Relaxed structures: P63/mmc Sr(0001) on I-43d Sc4C3(110)

7 cells of Sr(0001) on 3 of Sc4C3(110), with [1-100] along [001]; the film is strained by +2.0% and −2.9% in the plane and +0.1% along its normal. The learned potential PET-MAD placed the film on the substrate, for up to three pairs of terminations. DFT then relaxed up to 6 Å on each side of the interface, with the rest of the substrate held and the rest of the film rigid, and the same atoms of each slab alone.

The interface (C81Sc108Sr28), relaxed in r2SCAN+rVV10:
217
Lattice="4.1534 5.8738 0 -14.5369 5.8738 0 0 0 50.4" pbc="T T F"
Sc -2.844 3.033 7.612
Sc -11.151 8.907 7.612
Sc -4.921 8.907 7.612
Sc -11.814 5.035 7.973
Sc -5.584 5.035 7.973
Sc 0.646 5.035 7.973
C -7.046 3.442 8.094
C -0.816 3.442 8.094
C -9.122 9.315 8.094
C -12.117 7.149 8.751
C -5.887 7.149 8.751
C 0.343 7.149 8.751
C -9.911 4.554 9.147
C -3.681 4.554 9.147
C 2.549 4.554 9.147
Sc -14.334 6.019 9.39
Sc -8.104 6.019 9.39
Sc -1.874 6.019 9.39
Sc -4.816 2.843 9.979
Sc 1.414 2.843 9.979
Sc -6.893 8.717 9.979
Sc -1.598 3.063 10.08
Sc -9.905 8.937 10.08
Sc -3.675 8.936 10.08
Sc -11.202 6.176 10.532
Sc -4.971 6.176 10.532
Sc 1.259 6.176 10.532
C -6.831 4.885 10.86
C -0.601 4.885 10.86
C -8.908 10.759 10.86
C -0.565 1.365 11.176
C -8.872 7.239 11.176
C -2.642 7.239 11.176
C -3.638 2.56 11.917
C -11.945 8.434 11.917
C -5.715 8.434 11.917
Sc -9.118 4.703 12.084
Sc -2.888 4.703 12.084
Sc -11.195 10.576 12.084
Sc -13.308 6.736 12.525
Sc -7.078 6.736 12.525
Sc -0.847 6.736 12.525
Sc -5.993 3.838 12.595
Sc 0.237 3.838 12.595
Sc -8.069 9.712 12.595
Sc -1.868 1.763 13.067
Sc -10.175 7.637 13.067
Sc -3.945 7.637 13.067
C -10.903 5.507 13.192
C -4.673 5.507 13.192
C 1.557 5.507 13.192
C -7.788 4.405 13.828
C -1.558 4.405 13.828
C -9.864 10.279 13.828
C 0.519 1.836 14.464
C -7.788 7.709 14.464
C -1.558 7.709 14.464
Sc -3.945 3.232 14.589
Sc 2.285 3.232 14.589
Sc -6.022 9.106 14.589
Sc -12.047 5.874 15.1
Sc -8.932 5.874 15.1
Sc -5.817 5.874 15.1
Sc -2.702 5.874 15.1
Sc 0.413 5.874 15.1
Sc 3.528 5.874 15.1
Sc -7.06 3.232 15.61
Sc -0.83 3.232 15.61
Sc -9.137 9.106 15.61
C -2.596 1.836 15.735
C -10.903 7.709 15.735
C -4.673 7.709 15.735
C -10.903 4.405 16.371
C -4.673 4.405 16.371
C 1.558 4.405 16.371
C -7.788 5.507 17.007
C -1.558 5.507 17.007
C -9.864 11.38 17.007
Sc 1.247 1.763 17.132
Sc -7.06 7.637 17.132
Sc -0.83 7.637 17.132
Sc -1.868 0.879 17.643
Sc -9.137 3.816 17.643
Sc -2.907 3.816 17.643
Sc -10.175 6.752 17.643
Sc -3.945 6.752 17.643
Sc -11.213 9.689 17.643
Sc -6.022 4.7 18.154
Sc 0.208 4.7 18.154
Sc -8.098 10.574 18.154
C -0.519 2.57 18.279
C -8.826 8.444 18.279
C -2.596 8.444 18.279
C -3.634 1.468 18.915
C -11.941 7.342 18.915
C -5.711 7.342 18.915
C -9.864 4.772 19.551
C -3.634 4.772 19.551
C 2.596 4.772 19.551
Sc 0.208 0.295 19.676
Sc -8.098 6.169 19.676
Sc -1.868 6.169 19.676
Sc -4.779 2.937 20.186
Sc -1.664 2.937 20.186
Sc 1.451 2.937 20.186
Sc -9.971 8.811 20.186
Sc -6.856 8.811 20.186
Sc -3.741 8.811 20.186
Sc -11.213 6.169 20.697
Sc -4.983 6.169 20.697
Sc 1.247 6.169 20.697
C -6.749 4.772 20.822
C -0.519 4.772 20.822
C -8.826 10.646 20.822
C -0.519 1.468 21.458
C -8.826 7.342 21.458
C -2.596 7.342 21.458
C -3.634 2.57 22.094
C -11.941 8.444 22.094
C -5.711 8.444 22.094
Sc -9.137 4.7 22.219
Sc -2.907 4.7 22.219
Sc 3.324 4.7 22.219
Sc -6.022 3.816 22.73
Sc 0.208 3.816 22.73
Sc -13.29 6.752 22.73
Sc -7.06 6.753 22.73
Sc -0.83 6.752 22.73
Sc -8.098 9.689 22.73
Sc -1.868 1.763 23.241
Sc -10.175 7.637 23.241
Sc -3.945 7.637 23.241
C -10.903 5.507 23.366
C -4.673 5.507 23.366
C 1.557 5.507 23.366
C -7.788 4.405 24.002
C -1.558 4.405 24.002
C -9.864 10.279 24.002
C 0.519 1.836 24.637
C -7.788 7.709 24.637
C -1.558 7.709 24.637
Sc -3.94 3.237 24.732
Sc -6.045 9.092 24.734
Sc -12.225 9.137 24.81
Sc -8.938 5.905 25.245
Sc -2.72 5.861 25.201
Sc 0.433 5.838 25.312
Sc -12.056 5.872 25.325
Sc -5.844 5.854 25.271
Sc 3.601 5.899 25.349
Sc -7.095 3.211 25.717
Sc -0.839 3.248 25.769
Sc -9.101 9.081 25.82
C -2.613 1.862 25.935
C -10.918 7.711 25.941
C -4.693 7.678 25.859
C -6.757 10.225 26.518
C -4.616 4.39 26.584
C 1.589 4.434 26.726
C -7.671 5.486 27.037
C -1.521 5.462 26.969
Sc -0.889 7.678 27.132
C -9.692 11.434 27.212
Sc 1.361 1.969 27.325
Sc -6.974 7.574 27.369
Sc -8.994 3.863 27.59
Sc -3.911 6.659 27.722
Sc -2.016 0.898 27.849
Sc -2.863 3.752 27.779
Sc -10.233 6.704 27.88
Sc -11.048 9.777 27.935
Sc -6.037 4.587 28.291
C -2.801 8.418 28.333
C -8.835 8.358 28.393
Sc -7.851 10.355 28.432
Sc -0.206 4.785 28.525
C -0.593 2.501 28.586
C -3.714 1.873 28.988
C -5.678 6.779 29.13
C -11.87 7.44 29.236
Sc -14.039 6.436 29.439
C -9.696 4.701 29.477
Sc -7.952 6.111 29.776
Sc -1.56 7.429 29.9
Sc -4.774 8.606 30.096
C -10.964 10.549 30.088
C -1.769 5 30.245
Sc -9.988 8.619 30.259
Sc -2.012 2.773 30.352
Sr 1.423 3.265 30.93
Sr -4.254 5.351 31.373
Sr -10.866 5.693 31.681
Sr 3.803 5.404 32.649
Sr -0.601 5.938 32.559
Sr -7.355 7.795 32.938
Sr -7.293 3.434 33.083
Sr -2.16 3.476 35.383
Sr -12.92 7.242 35.668
Sr -9.521 4.712 36.029
Sr -5.462 6.178 35.983
Sr 1.706 5.346 36.141
Sr -9.222 8.956 36.084
Sr -1.692 7.745 36.258
Sr -3.611 1.522 39.483
Sr 0.246 3.2 39.483
Sr -7.171 4.04 39.483
Sr -3.314 5.718 39.483
Sr -10.731 6.557 39.483
Sr -6.874 8.235 39.483
Sr -10.434 10.752 39.483
Sr -2.163 3.574 42.918
Sr -9.58 4.413 42.918
Sr 1.694 5.252 42.918
Sr -5.723 6.091 42.918
Sr -13.14 6.93 42.918
Sr -1.866 7.77 42.918
Sr -9.283 8.609 42.918

The strained slab of P63/mmc Sr(0001) alone (Sr28), relaxed in r2SCAN+rVV10:
28
Lattice="4.1534 5.8738 0 -14.5369 5.8738 0 0 0 24" pbc="T T F"
Sr -3.374 1.753 6.803
Sr 0.487 3.428 6.796
Sr -6.932 4.272 6.813
Sr -3.074 5.947 6.808
Sr -10.494 6.786 6.807
Sr -6.634 8.466 6.811
Sr -10.196 10.981 6.802
Sr -1.912 3.805 10.244
Sr 1.939 5.482 10.242
Sr -5.472 6.323 10.25
Sr -12.897 7.162 10.245
Sr -1.617 8.002 10.25
Sr -9.037 8.838 10.246
Sr -9.334 4.647 10.251
Sr -3.435 1.65 13.769
Sr 0.422 3.328 13.769
Sr -6.995 4.167 13.769
Sr -3.138 5.846 13.769
Sr -10.555 6.685 13.769
Sr -6.698 8.363 13.769
Sr -10.258 10.88 13.769
Sr -1.987 3.702 17.203
Sr -9.404 4.541 17.203
Sr 1.869 5.38 17.203
Sr -5.548 6.219 17.203
Sr -12.964 7.058 17.203
Sr -1.691 7.897 17.203
Sr -9.108 8.737 17.203

The interface (C81Sc108Sr28), relaxed in r2SCAN+rVV10:
217
Lattice="4.1534 5.8738 0 -14.5369 5.8738 0 0 0 50.4" pbc="T T F"
Sc -4.752 2.599 7.275
Sc 1.478 2.599 7.275
Sc -6.829 8.473 7.275
Sc -10.262 6.428 7.57
Sc -4.032 6.428 7.57
Sc 2.198 6.428 7.57
C -0.371 1.999 8.003
C -8.678 7.873 8.003
C -2.448 7.873 8.003
C -3.608 1.504 8.674
C -11.915 7.377 8.674
C -5.685 7.377 8.674
C -9.799 4.795 9.088
C -3.569 4.795 9.088
C 2.661 4.795 9.088
Sc -14.165 6.173 9.33
Sc -7.935 6.173 9.33
Sc -1.705 6.173 9.33
Sc -1.645 2.975 9.567
Sc -9.952 8.849 9.567
Sc -3.722 8.849 9.567
Sc -4.767 3.024 9.975
Sc 1.463 3.024 9.975
Sc -6.844 8.898 9.975
Sc -11.207 6.101 10.373
Sc -4.977 6.101 10.373
Sc 1.253 6.101 10.373
C -6.768 4.737 10.594
C -0.537 4.737 10.594
C -8.844 10.611 10.594
C -0.528 1.443 11.114
C -8.834 7.316 11.114
C -2.604 7.316 11.114
C -3.681 2.607 11.832
C -11.988 8.481 11.832
C -5.758 8.481 11.832
Sc -9.075 4.689 11.869
Sc -2.845 4.689 11.869
Sc -11.152 10.563 11.869
Sc -6.021 3.796 12.43
Sc 0.209 3.796 12.43
Sc -13.302 6.737 12.388
Sc -7.071 6.737 12.388
Sc -0.841 6.737 12.388
Sc -8.098 9.669 12.43
Sc -1.868 1.763 12.893
Sc -10.175 7.637 12.893
Sc -3.945 7.637 12.893
C -10.903 5.507 13.018
C -4.673 5.507 13.018
C 1.557 5.507 13.018
C -7.788 4.405 13.654
C -1.558 4.405 13.654
C -9.864 10.279 13.654
C 0.519 1.836 14.29
C -7.788 7.709 14.29
C -1.558 7.709 14.29
Sc -3.945 3.232 14.415
Sc 2.285 3.232 14.415
Sc -6.022 9.106 14.415
Sc -12.047 5.874 14.925
Sc -8.932 5.874 14.925
Sc -5.817 5.874 14.925
Sc -2.702 5.874 14.925
Sc 0.413 5.874 14.925
Sc 3.528 5.874 14.925
Sc -7.06 3.232 15.436
Sc -0.83 3.232 15.436
Sc -9.137 9.106 15.436
C -2.596 1.836 15.561
C -10.903 7.709 15.561
C -4.673 7.709 15.561
C -10.903 4.405 16.197
C -4.673 4.405 16.197
C 1.558 4.405 16.197
C -7.788 5.507 16.833
C -1.558 5.507 16.833
C -9.864 11.38 16.833
Sc 1.247 1.763 16.958
Sc -7.06 7.637 16.958
Sc -0.83 7.637 16.958
Sc -1.868 0.879 17.469
Sc -9.137 3.816 17.469
Sc -2.907 3.816 17.469
Sc -10.175 6.752 17.469
Sc -3.945 6.752 17.469
Sc -11.213 9.689 17.469
Sc -6.022 4.7 17.98
Sc 0.208 4.7 17.98
Sc -8.098 10.574 17.98
C -0.519 2.57 18.105
C -8.826 8.444 18.105
C -2.596 8.444 18.105
C -3.634 1.468 18.74
C -11.941 7.342 18.74
C -5.711 7.342 18.74
C -9.864 4.772 19.376
C -3.634 4.772 19.376
C 2.596 4.772 19.376
Sc 0.208 0.295 19.501
Sc -8.098 6.169 19.501
Sc -1.868 6.169 19.501
Sc -4.779 2.937 20.012
Sc -1.664 2.937 20.012
Sc 1.451 2.937 20.012
Sc -9.971 8.811 20.012
Sc -6.856 8.811 20.012
Sc -3.741 8.811 20.012
Sc -11.213 6.169 20.523
Sc -4.983 6.169 20.523
Sc 1.247 6.169 20.523
C -6.749 4.772 20.648
C -0.519 4.772 20.648
C -8.826 10.646 20.648
C -0.519 1.468 21.284
C -8.826 7.342 21.284
C -2.596 7.342 21.284
C -3.634 2.57 21.92
C -11.941 8.444 21.92
C -5.711 8.444 21.92
Sc -9.137 4.7 22.045
Sc -2.907 4.7 22.045
Sc 3.324 4.7 22.045
Sc -6.022 3.816 22.556
Sc 0.208 3.816 22.556
Sc -13.29 6.752 22.556
Sc -7.06 6.753 22.556
Sc -0.83 6.752 22.556
Sc -8.098 9.689 22.556
Sc -1.868 1.763 23.066
Sc -10.175 7.637 23.066
Sc -3.945 7.637 23.066
C -10.903 5.507 23.192
C -4.673 5.507 23.192
C 1.557 5.507 23.192
C -7.788 4.405 23.827
C -1.558 4.405 23.827
C -9.864 10.279 23.827
C 0.519 1.836 24.463
C -7.788 7.709 24.463
C -1.558 7.709 24.463
Sc -3.951 3.226 24.61
Sc 2.273 3.232 24.623
Sc -6.042 9.101 24.651
Sc 3.537 5.846 25.036
Sc -8.913 5.856 25.016
Sc -2.724 5.844 25.091
Sc 0.411 5.824 25.079
Sc -12.061 5.854 25.073
Sc -5.797 5.858 25.129
C -2.567 1.783 25.635
Sc -7.108 3.277 25.614
Sc -0.902 3.278 25.614
C -10.858 7.678 25.592
Sc -9.174 9.166 25.618
C -4.668 7.708 25.772
C -4.617 4.397 26.419
C 1.584 4.415 26.445
C -10.899 4.457 26.426
C -1.582 5.432 26.936
C -7.775 5.46 26.874
C -9.87 11.326 26.915
Sc -0.876 7.595 27.03
Sc 1.172 1.739 27.084
Sc -7.119 7.582 27.163
Sc -10.13 6.721 27.349
Sc -1.8 0.809 27.4
Sc -3.834 6.805 27.625
Sc -9.117 3.851 27.793
Sc -2.884 3.776 27.977
Sc -11.175 9.677 27.967
Sc -5.998 4.799 28.138
Sc 0.197 4.805 28.184
Sc -8.12 10.743 28.225
C -2.613 8.552 28.348
C -0.557 2.535 28.465
C -8.836 8.463 28.461
C 0.565 7.227 28.74
C -11.83 7.363 28.715
C -5.665 7.263 28.896
C -10.267 4.728 29.64
C -4.271 4.461 29.748
Sc -5.135 2.421 29.838
C 2.041 4.66 29.771
Sc 1.235 2.515 29.924
Sc -10.053 6.947 29.927
Sc -1.895 1.105 30.027
Sc -7.055 8.57 29.963
Sc -4.414 6.442 30.451
Sr -8 3.969 30.977
Sr -0.086 5.319 31.648
Sr -10.797 9.843 31.811
Sr -3.778 3.854 32.523
Sr -11.289 5.46 32.639
Sr -7.081 7.086 33.292
Sr -0.352 1.735 33.448
Sr -2.275 7.256 34.616
Sr 1.492 4.765 35.901
Sr -9.517 8.146 36.121
Sr -5.45 9.736 36.158
Sr -2.361 3.1 36.444
Sr -5.749 5.37 36.437
Sr -13.159 6.269 36.501
Sr 0.017 2.444 39.742
Sr -7.399 3.283 39.742
Sr -3.543 4.961 39.742
Sr -10.959 5.8 39.742
Sr 0.314 6.64 39.742
Sr -7.103 7.479 39.742
Sr -10.663 9.996 39.742
Sr -2.392 2.817 43.177
Sr 1.465 4.496 43.177
Sr -5.952 5.335 43.177
Sr -13.369 6.174 43.177
Sr -2.095 7.013 43.177
Sr -9.512 7.852 43.177
Sr -5.655 9.53 43.177
